Relaxed structures: HfN on CdZnTe2(110)

The contact is strained to fit the semiconductor's face, in one or more orientations, and the learned potential PET-MAD chose the terminations. DFT then relaxed each cell, with the semiconductor's middle held.

A periodic cell with two interfaces (Cd12Hf28N29Te25Zn10), relaxed in r2SCAN:
104
Lattice="4.4678 6.3763 0 -4.4678 6.3763 0 -2.293 -1.2134 39.065" pbc="T T T"
Zn -4.468 6.376 1.117
Zn 0 6.376 1.117
Te -2.234 7.841 1.117
Te 2.234 7.841 1.117
Cd -2.234 3.188 3.351
Te 0 4.912 3.351
Cd -2.234 9.565 3.351
Te 0 11.288 3.351
Zn -4.468 6.376 5.585
Zn 0 6.376 5.585
Te -2.234 7.841 5.585
Te 2.234 7.841 5.585
Cd -2.242 9.631 7.739
Te -0.03 4.919 7.795
Te 0.03 11.274 7.794
Cd -2.224 3.106 7.937
Te -2.258 7.877 9.911
Zn -4.455 6.39 9.994
Zn -0.032 6.457 9.964
Te 2.246 7.815 10.264
Cd -2.221 9.898 11.84
Te -4.264 4.787 12.122
Te -0.187 4.877 12.085
Cd -2.158 2.771 12.853
Te -2.785 8.397 14.144
N -2.278 2.166 14.936
Hf -0.056 5.301 14.98
Hf -4.508 5.405 14.972
N -2.257 5.303 15.088
N 2.205 5.36 15.055
Hf 2.165 7.052 16.249
Hf -2.307 3.646 16.288
Hf -2.285 10.147 16.449
N -0.063 10.243 16.449
N -0.076 3.859 16.526
N -0.055 6.824 16.482
Hf -2.274 6.894 16.489
N -4.545 6.831 16.553
N -2.298 2.14 18.047
Hf -0.054 2.159 18.005
N -2.304 8.515 18.045
Hf -0.078 8.538 18.005
N -2.299 5.343 18.082
N 2.168 5.34 18.063
Hf -4.546 5.323 18.158
Hf -0.054 5.335 18.161
N -0.068 3.71 19.665
Hf -2.303 3.764 19.673
Hf 2.167 6.913 19.704
N -4.533 6.952 19.657
Hf -2.299 6.95 19.695
N -0.066 6.955 19.661
Hf -2.298 10.1 19.661
N -0.064 10.082 19.669
N -2.299 2.112 21.259
Hf -0.075 2.145 21.264
Hf -4.534 5.332 21.281
Hf -0.063 5.334 21.28
N -2.299 5.37 21.268
N 2.169 5.355 21.263
N -2.3 8.484 21.306
Hf -0.058 8.522 21.258
Hf -2.3 3.719 22.786
Hf -2.298 10.126 22.775
N -0.065 3.722 22.891
N -4.53 6.937 22.9
Hf -2.297 6.889 22.946
N -0.065 6.946 22.904
Hf 2.168 6.911 22.942
N -0.065 10.096 22.895
N -2.301 5.229 24.443
N -2.299 8.631 24.43
Hf -0.078 2.13 24.536
N -2.301 2.256 24.478
N 2.167 5.21 24.459
Hf -4.534 5.289 24.468
Hf -0.065 5.284 24.464
Hf -0.055 8.506 24.545
N -4.541 3.708 25.868
N -0.057 3.707 25.871
Hf -2.296 3.799 25.985
Hf -2.303 10.141 25.979
Te -4.48 6.815 26.874
Te -0.137 6.809 26.876
Te -2.296 3.743 28.998
Te -2.294 10.146 28.995
Cd -0.051 2.081 29.158
Cd -0.069 8.456 29.158
Zn -2.296 5.182 31.261
Zn 2.173 5.193 31.268
Te -4.526 6.62 31.268
Te -0.064 6.619 31.268
Cd -0.059 1.975 33.48
Te -2.293 3.698 33.48
Cd -0.059 8.351 33.48
Te -2.293 10.075 33.48
Zn -2.293 5.163 35.714
Zn 2.175 5.163 35.714
Te -4.527 6.628 35.714
Te -0.059 6.628 35.714
Cd -0.059 1.975 37.948
Te -2.293 3.698 37.948
Cd -0.059 8.351 37.948
Te -2.293 10.075 37.948
